Relaxed surfaces of YCo3Ni2 (P6/mmm)

Miller indices refer to the conventional cell with roughly a = 4.9 Å, c = 4.0 Å. A slab's termination, or an adsorbate's site, needn't be the most stable one. Unless it was free, the lattice is the bulk crystal's, which may come from another functional.

A (0001) slab (9 Co, 6 Ni and 3 Y atoms, net moment 17.1 μB), relaxed in r2SCAN with the first 9 atoms held:
18
Lattice="4.8619 0 0 -2.431 4.2105 0 0 0 25.2893" pbc="T T F"
Y 0 0 6.383
Ni 2.431 1.404 6.48
Ni 0 2.807 6.48
Co 2.431 0 8.394
Co -1.215 2.105 8.394
Co 1.215 2.105 8.394
Y 0 0 10.396
Ni 2.431 1.404 10.396
Ni 0 2.807 10.396
Co 2.431 0 12.397
Co -1.215 2.105 12.397
Co 1.215 2.105 12.397
Ni 2.431 1.404 14.382
Ni 0 2.807 14.382
Y 0 0 14.452
Co 2.431 0 16.396
Co -1.215 2.105 16.396
Co 1.215 2.105 16.396

A (0001) slab with O added as an adsorbate (27 Co, 18 Ni, 1 O and 9 Y atoms, net moment 53.1 μB), relaxed in r2SCAN with the first 27 atoms held:
55
Lattice="0 8.4211 0 -7.2929 4.2105 0 0 0 25.2893" pbc="T T F"
Co -3.646 2.105 6.396
Co -1.215 2.105 6.396
Co -4.862 4.211 6.396
Co 0 4.211 6.396
Co -6.077 6.316 6.396
Co -3.646 6.316 6.396
Co -1.215 6.316 6.396
Co -2.431 8.421 6.396
Co -6.077 10.526 6.396
Y 0 0 8.343
Y -2.431 4.211 8.343
Y -4.862 8.421 8.343
Ni -2.431 1.404 8.41
Ni -4.862 2.807 8.41
Ni 0 2.807 8.41
Ni -4.862 5.614 8.41
Ni 0 5.614 8.41
Ni -2.431 7.018 8.41
Co -3.646 2.105 10.396
Co -1.215 2.105 10.396
Co -4.862 4.211 10.396
Co 0 4.211 10.396
Co -6.077 6.316 10.396
Co -3.646 6.316 10.396
Co -1.215 6.316 10.396
Co -2.431 8.421 10.396
Co -6.077 10.526 10.396
Ni -4.867 2.81 12.39
Ni -4.857 5.611 12.39
Ni 0 5.62 12.39
Ni -7.261 7.036 12.377
Ni -2.431 7.011 12.39
Y -4.862 8.421 12.385
Ni -2.463 9.806 12.377
Y -0.011 0.018 12.459
Y -2.42 4.192 12.459
Co -1.215 2.105 14.379
Co -4.862 4.211 14.415
Co -6.062 6.322 14.409
Co -3.636 6.299 14.4
Co -1.215 6.316 14.415
Co -7.28 8.431 14.409
Co -2.444 8.411 14.409
Co -6.087 10.544 14.4
Co -3.662 10.52 14.409
Ni -4.947 2.875 16.331
Ni -4.776 5.546 16.331
Ni -0.017 5.722 16.331
Ni -2.414 6.909 16.331
Ni -7.16 7.094 16.324
Ni -2.563 9.748 16.324
Y -4.862 8.421 16.354
Y -0.109 0.189 16.665
Y -2.322 4.022 16.665
O -1.215 2.105 17.431

A (0001) slab with O added as an adsorbate (27 Co, 18 Ni, 1 O and 9 Y atoms, net moment 51.5 μB), relaxed in r2SCAN with the first 27 atoms held:
55
Lattice="0 8.4211 0 -7.2929 4.2105 0 0 0 25.2893" pbc="T T F"
Y 0 0 6.383
Y -2.431 4.211 6.383
Y -4.862 8.421 6.383
Ni -2.431 1.404 6.48
Ni -4.862 2.807 6.48
Ni 0 2.807 6.48
Ni -4.862 5.614 6.48
Ni 0 5.614 6.48
Ni -2.431 7.018 6.48
Co -3.646 2.105 8.394
Co -1.215 2.105 8.394
Co -4.862 4.211 8.394
Co 0 4.211 8.394
Co -6.077 6.316 8.394
Co -3.646 6.316 8.394
Co -1.215 6.316 8.394
Co -2.431 8.421 8.394
Co -6.077 10.526 8.394
Y 0 0 10.396
Ni -2.431 1.404 10.396
Ni -4.862 2.807 10.396
Ni 0 2.807 10.396
Y -2.431 4.211 10.396
Ni -4.862 5.614 10.396
Ni 0 5.614 10.396
Ni -2.431 7.018 10.396
Y -4.862 8.421 10.396
Co -3.648 2.107 12.384
Co -1.216 2.114 12.396
Co -4.863 4.217 12.403
Co 0.001 4.209 12.384
Co -6.073 6.311 12.403
Co -3.649 6.314 12.404
Co -1.213 6.318 12.394
Co -2.428 8.421 12.394
Co -6.071 10.522 12.396
Ni -2.447 1.43 14.357
Ni -4.842 2.806 14.382
Ni -4.87 5.609 14.399
Ni -7.284 7.035 14.382
Ni -2.424 7.022 14.375
Ni -7.278 9.798 14.357
Y -7.279 4.218 14.504
Y -2.454 4.245 14.465
Y -4.843 8.384 14.465
Co -1.244 2.108 16.356
Co -0.044 4.242 16.359
Co -1.164 6.345 16.368
Co -2.38 8.451 16.368
Co -6.089 10.5 16.356
Co -3.642 10.472 16.359
Co -4.866 4.062 16.488
Co -6.208 6.386 16.488
Co -3.521 6.388 16.492
O -4.866 5.612 17.478
